Relaxed crystal structures

Cs2AlAs3O12 (R-3m), relaxed in r2SCAN:
{"group": "R-3m", "cell": {"a": 6.862, "c": 16.858}, "sites": [["Cs", "6c", 0, 0, 0.3742], ["Al", "3a", 0, 0, 0], ["As", "9d", 0.5, 0, 0.5], ["O", "18h", 0.8699, 0.1301, 0.0643], ["O", "18h", 0.1305, 0.8695, 0.1888]]}

AlAsO3 (Pnma), relaxed in r2SCAN:
{"group": "Pnma", "cell": {"a": 5.548, "b": 7.268, "c": 4.89}, "sites": [["Al", "4b", 0, 0, 0.5], ["As", "4c", 0, 0.25, 0.9834], ["O", "4c", 0.0373, 0.25, 0.3602], ["O", "8d", 0.193, 0.0602, 0.8463]]}

GaAlO3 (Pnma), relaxed in r2SCAN:
{"group": "Pnma", "cell": {"a": 4.95, "b": 7.336, "c": 4.85}, "sites": [["Al", "4b", 0, 0, 0.5], ["Ga", "4c", -0.0392, 0.25, 0.9918], ["O", "4c", 0.084, 0.25, 0.3707], ["O", "8d", 0.1821, 0.0699, 0.8234]]}

Al4As2O9 (Pbam), relaxed in r2SCAN:
{"group": "Pbam", "cell": {"a": 7.679, "b": 7.883, "c": 5.58}, "sites": [["As", "4g", 0.1951, 0.1901, 0], ["Al", "4f", 0, 0.5, 0.2577], ["Al", "4h", 0.3481, 0.3413, 0.5], ["O", "2b", 0, 0, 0.5], ["O", "8i", 0.3562, 0.2037, 0.2393], ["O", "4h", 0.1286, 0.4046, 0.5], ["O", "4g", 0.1384, 0.4143, 0]]}

Al15AsO24 (R3), relaxed in r2SCAN:
{"group": "R3", "cell": {"a": 9.617, "c": 13.083}, "sites": [["As", "3a", 0, 0, 0.357], ["Al", "3a", 0, 0, 0.144], ["Al", "3a", 0, 0, 0.6438], ["Al", "3a", 0, 0, 0.8474], ["Al", "9b", 0.4995, -0.0001, 0.3494], ["Al", "9b", 0.5035, 0.0055, 0.1461], ["Al", "9b", 0.4972, -0.0057, 0.6445], ["Al", "9b", 0.4975, -0.0012, 0.8491], ["O", "9b", 0.8425, 0.0052, 0.2411], ["O", "9b", 0.3482, 0.0017, 0.2485], ["O", "9b", 0.8464, 0.4982, 0.2457], ["O", "9b", 0.347, 0.5009, 0.2447], ["O", "9b", 0.1503, -0.0021, 0.7466], ["O", "9b", 0.6545, 0.0025, 0.7443], ["O", "9b", 0.158, 0.5029, 0.7457], ["O", "9b", 0.6523, 0.5204, 0.7498]]}
